Relaxed structures from a DFT study of these cases:
- a top Ca atom (originally bonded to 7 F) carrying 1 CH3 (the surface has 1 F fewer) on CaF2(111)
- the reaction Ca* + 2 F* + CH4(g) → Ca vacancy + CaF(CH3)(g) + HF(g) at a top Ca atom (originally bonded to 7 F) on CaF2(111)
- the etch reaction CaF2(s) + CH4(g) → CaF(CH3)(g) + HF(g) of bulk CaF2 (Fm-3m)
- the reaction Ca* + F* + Al(CH3)3(g) → Ca(CH3)* + AlF(CH3)2(g) at a top Ca atom (originally bonded to 7 F) on CaF2(111)
- the reaction Ca* + 2 F* + Al(CH3)3(g) → Ca vacancy + CaF(CH3)(g) + AlF(CH3)2(g) at a top Ca atom (originally bonded to 7 F) on CaF2(111)
- the reaction Ca* + 2 F* → Ca vacancy + CaF2(g) at a top Ca atom (originally bonded to 7 F) on CaF2(111)
- the reaction Ca* + F* + CH4(g) → Ca(CH3)* + HF(g) at a top Ca atom (originally bonded to 7 F) on CaF2(111)
- the reaction Ca(CH3)* + F* → Ca vacancy + CaF(CH3)(g) at a top Ca atom (originally bonded to 7 F) on CaF2(111)

They can include metastable forms and reference structures, such as a clean host or a free molecule. Learned potentials proposed many of the starting structures, and made any amorphous part.

A slab (1 C, 36 Ca, 71 F and 3 H atoms), relaxed in r2SCAN+rVV10 with the first 24 atoms held:
111
Lattice="13.2681 0 0 6.634 11.4905 0 0 0 27.5" pbc="T T F"
F -0.001 0 6.001
F 6.634 0 6
F 3.317 1.915 6
F 9.951 1.915 6.001
F 6.633 3.83 6
F 13.267 3.83 6.002
F 3.317 5.744 6
F 9.951 5.745 6
F 6.634 7.66 6.001
F 13.268 7.66 6.001
F 9.951 9.575 6.001
F 16.585 9.576 6.001
Ca 2.211 -0.001 6.802
Ca 8.845 0 6.802
Ca 5.528 1.914 6.802
Ca 12.162 1.915 6.802
Ca 2.211 3.83 6.802
Ca 8.845 3.83 6.802
Ca 5.528 5.745 6.802
Ca 12.162 5.745 6.802
Ca 8.845 7.66 6.802
Ca 15.479 7.66 6.802
Ca 5.528 9.575 6.802
Ca 12.162 9.575 6.802
F 11.056 0 7.592
F 1.106 1.915 7.591
F 7.74 1.916 7.592
F 4.422 3.83 7.591
F 11.056 3.83 7.591
F 7.74 5.745 7.591
F 14.374 5.743 7.592
F 4.422 7.659 7.591
F 11.057 7.661 7.592
F 7.738 9.575 7.592
F 14.372 9.575 7.592
F 11.057 11.489 7.592
F 2.211 0 9.134
F 8.845 -0.001 9.134
F 5.527 1.914 9.134
F 12.162 1.915 9.135
F 2.213 3.826 9.137
F 8.848 3.834 9.137
F 5.528 5.745 9.135
F 12.162 5.745 9.134
F 8.845 7.66 9.134
F 15.479 7.66 9.134
F 12.162 9.575 9.137
F 18.791 9.575 9.136
Ca 11.054 0 9.924
Ca 1.106 1.913 9.924
Ca 7.74 1.917 9.924
Ca 4.424 3.828 9.924
Ca 11.058 3.831 9.924
Ca 7.74 5.747 9.924
Ca 14.375 5.742 9.923
Ca 11.058 7.663 9.926
Ca 17.688 7.66 9.924
Ca 7.737 9.575 9.923
Ca 14.37 9.575 9.925
Ca 11.058 11.488 9.926
F 6.637 0.005 10.711
F 13.266 0 10.712
F 3.322 1.906 10.72
F 9.951 1.915 10.712
F 6.634 3.831 10.711
F 13.268 3.828 10.712
F 3.317 5.743 10.712
F 9.956 5.754 10.72
F 6.633 7.66 10.712
F 13.271 7.655 10.711
F 9.944 9.575 10.711
F 16.575 9.575 10.72
F 11.055 -0.001 12.255
F 1.106 1.913 12.254
F 7.743 1.922 12.256
F 4.424 3.829 12.255
F 11.057 3.831 12.254
F 7.74 5.746 12.254
F 14.377 5.738 12.255
F 11.072 7.686 12.264
F 17.689 7.66 12.254
F 7.731 9.575 12.256
F 14.343 9.575 12.264
F 11.071 11.465 12.263
Ca 6.64 0.012 13.05
Ca 13.263 0 13.045
Ca 3.319 1.91 13.047
Ca 9.953 1.918 13.046
Ca 6.636 3.834 13.045
Ca 13.269 3.826 13.045
Ca 3.319 5.741 13.045
Ca 9.953 5.75 13.047
Ca 13.274 7.647 13.048
Ca 6.629 7.66 13.045
Ca 9.937 9.576 13.05
Ca 16.58 9.575 13.047
F 2.207 0.002 13.839
F 8.849 0.003 13.838
F 5.528 1.919 13.839
F 12.162 1.914 13.842
F 2.214 3.825 13.842
F 8.848 3.835 13.842
F 5.528 5.745 13.842
F 12.162 5.739 13.838
F 8.841 7.657 13.838
F 15.484 7.657 13.837
F 18.79 9.574 13.843
C 12.162 9.576 14.589
H 11.652 8.725 15.08
H 13.156 9.557 15.076
H 11.683 10.444 15.082

A molecule (1 C, 1 Ca, 1 F and 3 H atoms), relaxed in r2SCAN+rVV10:
6
pbc="F F F"
Ca -0.083 1.613 0.061
F 0.189 2.565 1.765
C -0.033 -0.724 -0.406
H 0.393 -1.283 0.437
H -1.027 -1.161 -0.574
H 0.562 -1.011 -1.283
